Relaxed point defects in Sr3CuZn2Si3 (Cmcm)

Each is one defect in a periodic cell, named by the atoms that it adds and removes. Nearby atoms may have rearranged, and its site needn't be the most stable one. Unless it was free, the lattice is the bulk crystal's, which may come from another functional.

One Sr vacancy (Cu6Si18Sr17Zn12), relaxed in r2SCAN:
53
Lattice="6.3125 -3.6446 -9.1757 -6.3125 -3.6446 -9.1757 0 0 -27.527" pbc="T T T"
Sr 0 -7.288 -41.281
Si 0 -4.807 -38.978
Sr 0 -7.284 -36.718
Si -2.064 -6.042 -34.423
Si 2.064 -6.042 -34.423
Cu 0 -4.857 -34.435
Zn -4.265 -4.822 -34.44
Zn 4.265 -4.822 -34.44
Sr -2.068 -3.655 -32.125
Sr 2.068 -3.655 -32.125
Cu 0 -2.426 -29.852
Si -2.056 -1.258 -29.864
Si 2.056 -1.258 -29.864
Si 0 -4.821 -29.821
Zn -4.195 -2.431 -29.835
Zn 4.195 -2.431 -29.835
Sr -2.027 -3.586 -27.53
Sr 2.027 -3.586 -27.53
Zn -4.197 -4.852 -25.263
Zn 4.197 -4.852 -25.263
Si -2.064 -6.042 -25.25
Si 2.064 -6.042 -25.25
Cu 0 -4.867 -25.223
Si 0 -2.505 -25.171
Sr -2.078 -3.645 -22.939
Sr 2.078 -3.645 -22.939
Si 0 -4.784 -20.707
Cu 0 -2.422 -20.655
Zn -4.197 -2.437 -20.615
Zn 4.197 -2.437 -20.615
Si -2.064 -1.247 -20.629
Si 2.064 -1.247 -20.629
Sr -2.027 -3.703 -18.348
Sr 2.027 -3.703 -18.348
Si 0 -2.468 -16.057
Si -2.056 -6.031 -16.014
Si 2.056 -6.031 -16.014
Zn -4.195 -4.858 -16.043
Cu 0 -4.864 -16.026
Zn 4.195 -4.858 -16.043
Sr -2.068 -3.634 -13.753
Sr 2.068 -3.634 -13.753
Sr 0 0 -13.764
Si -2.064 -1.247 -11.455
Si 2.064 -1.247 -11.455
Zn -4.265 -2.467 -11.439
Zn 4.265 -2.467 -11.439
Cu 0 -2.432 -11.444
Sr -2.124 -3.645 -9.176
Sr 2.124 -3.645 -9.176
Sr 0 -0.005 -9.16
Si 0 -2.483 -6.901
Sr 0 -0.001 -4.597

One Cu vacancy (Cu5Si18Sr18Zn12), relaxed in r2SCAN:
53
Lattice="6.3125 -3.6446 -9.1757 -6.3125 -3.6446 -9.1757 0 0 -27.527" pbc="T T T"
Sr 0 -7.266 -41.344
Si 0 -4.813 -39.046
Sr 0 -7.273 -36.727
Si -2.041 -6.033 -34.415
Si 2.041 -6.033 -34.415
Cu 0 -4.858 -34.414
Sr 0 -7.27 -32.097
Sr -2.051 -3.652 -32.1
Sr 2.051 -3.652 -32.1
Si 0 -4.815 -29.808
Zn -4.2 -2.436 -29.843
Cu 0 -2.425 -29.807
Zn 4.2 -2.436 -29.843
Si -2.055 -1.239 -29.819
Si 2.055 -1.239 -29.819
Sr 0 -7.285 -27.524
Sr -2.062 -3.645 -27.524
Sr 2.062 -3.645 -27.524
Si -2.048 -6.039 -25.231
Si 2.048 -6.039 -25.231
Cu 0 -4.859 -25.231
Zn -4.185 -4.837 -25.234
Zn 4.185 -4.837 -25.234
Si 0 -2.49 -25.231
Zn -2.111 -1.232 -25.234
Zn 2.111 -1.232 -25.234
Sr 0 -7.282 -22.937
Sr -2.058 -3.648 -22.936
Sr 2.058 -3.648 -22.936
Si 0 -4.812 -20.61
Zn -4.194 -2.44 -20.629
Cu 0 -2.43 -20.637
Zn 4.194 -2.44 -20.629
Si -2.055 -1.248 -20.646
Si 2.055 -1.248 -20.646
Sr 0 -7.261 -18.299
Sr -2.037 -3.658 -18.292
Sr 2.037 -3.658 -18.292
Zn -4.222 -4.846 -16.059
Zn 4.222 -4.846 -16.059
Si 0 -2.317 -16.057
Sr -2.043 -3.654 -13.823
Sr 2.043 -3.654 -13.823
Zn -4.201 -2.436 -11.464
Cu 0 -2.428 -11.491
Zn 4.201 -2.436 -11.464
Si -2.063 -1.245 -11.474
Si 2.063 -1.245 -11.474
Sr -2.054 -3.649 -9.199
Sr 2.054 -3.649 -9.199
Si -4.124 -2.478 -6.881
Si 0 -2.496 -6.887
Si 4.124 -2.478 -6.881

One Zn vacancy (Cu6Si18Sr18Zn11), relaxed in r2SCAN:
53
Lattice="6.3125 -3.6446 -9.1757 -6.3125 -3.6446 -9.1757 0 0 -27.527" pbc="T T T"
Zn -2.11 -6.061 -38.968
Si -0.004 -4.801 -38.996
Sr -0.002 -7.282 -36.7
Si -2.07 -6.063 -34.408
Si 2.075 -6.014 -34.413
Cu -0.004 -4.88 -34.41
Zn 4.205 -4.856 -34.413
Sr -2.067 -3.602 -32.192
Sr 2.097 -3.653 -32.075
Si -2.061 -1.241 -29.877
Si -0.008 -4.814 -29.826
Zn -4.21 -2.436 -29.849
Cu 0 -2.43 -29.847
Si 2.059 -1.237 -29.827
Sr -2.075 -3.624 -27.571
Sr -0.013 -0.021 -27.572
Sr 2.062 -3.65 -27.525
Si 2.08 -6.049 -25.232
Si -2.063 -5.874 -25.232
Cu 0.019 -4.859 -25.234
Zn 4.204 -4.855 -25.235
Zn -4.224 -4.828 -25.234
Si -0.034 -2.484 -25.237
Zn 2.097 -1.241 -25.234
Sr 2.066 -3.652 -22.938
Sr -2.074 -3.616 -22.902
Sr 6.306 -3.641 -22.936
Sr -0.02 -0.022 -22.902
Si 0.008 -4.811 -20.642
Zn -4.219 -2.44 -20.616
Cu 0.005 -2.433 -20.621
Zn 4.201 -2.43 -20.645
Si -2.063 -1.24 -20.619
Si 2.058 -1.249 -20.641
Sr 2.111 -3.667 -18.281
Sr -2.057 -3.645 -18.349
Si -2.031 -6.075 -16.062
Si 1.909 -6.136 -16.057
Zn -4.164 -4.853 -16.058
Cu -0.01 -4.843 -16.058
Si -0.009 -2.458 -16.056
Sr 2.104 -3.662 -13.836
Sr -2.058 -3.639 -13.761
Zn -4.206 -2.436 -11.47
Cu 0 -2.427 -11.467
Zn 4.205 -2.427 -11.498
Si 2.05 -1.241 -11.471
Si -2.059 -1.242 -11.44
Sr 2.092 -3.648 -9.221
Sr -2.067 -3.591 -9.098
Sr -0.045 -0.03 -9.098
Si 0.16 -2.564 -6.881
Sr -0.034 -0.025 -4.666

One Si vacancy (Cu6Si17Sr18Zn12), relaxed in r2SCAN:
53
Lattice="6.3125 -3.6446 -9.1757 -6.3125 -3.6446 -9.1757 0 0 -27.527" pbc="T T T"
Si 0 -4.807 -39.038
Sr 0 -7.245 -36.68
Si -2.054 -6.02 -34.409
Si 2.054 -6.02 -34.409
Cu 0 -4.841 -34.413
Sr 0 -7.252 -32.141
Sr -2.062 -3.647 -32.111
Sr 2.062 -3.647 -32.111
Si 0 -4.821 -29.833
Zn -4.203 -2.433 -29.822
Cu 0 -2.43 -29.837
Zn 4.203 -2.433 -29.822
Si -2.066 -1.24 -29.837
Si 2.066 -1.24 -29.837
Sr -2.039 -3.63 -27.554
Sr 2.039 -3.63 -27.554
Sr 0 -0.029 -27.555
Si -2.033 -6.074 -25.233
Si 2.033 -6.074 -25.233
Zn -4.039 -4.76 -25.234
Cu 0 -4.846 -25.228
Zn 4.039 -4.76 -25.234
Si 0 -2.473 -25.225
Zn -2.094 -1.219 -25.23
Zn 2.094 -1.219 -25.23
Sr -2.036 -3.629 -22.901
Sr 2.036 -3.629 -22.901
Sr 0 -0.033 -22.9
Si 0 -4.81 -20.588
Zn -4.202 -2.438 -20.642
Cu 0 -2.43 -20.559
Zn 4.202 -2.438 -20.642
Si -2.056 -1.246 -20.586
Si 2.056 -1.246 -20.586
Sr -2.092 -3.665 -18.314
Sr 2.092 -3.665 -18.314
Cu 0 -5.193 -16.055
Sr -2.089 -3.662 -13.8
Sr 2.089 -3.662 -13.8
Zn -4.2 -2.435 -11.468
Cu 0 -2.43 -11.537
Zn 4.2 -2.435 -11.468
Si -2.055 -1.246 -11.511
Si 2.055 -1.246 -11.511
Sr -2.056 -3.643 -9.188
Sr 2.056 -3.643 -9.188
Sr 0 -0.013 -9.194
Si 0 -2.475 -6.888
Si -4.183 -2.415 -6.88
Si 4.183 -2.415 -6.88
Zn -2.071 -1.224 -6.882
Zn 2.071 -1.224 -6.882
Sr 0 -0.003 -4.575
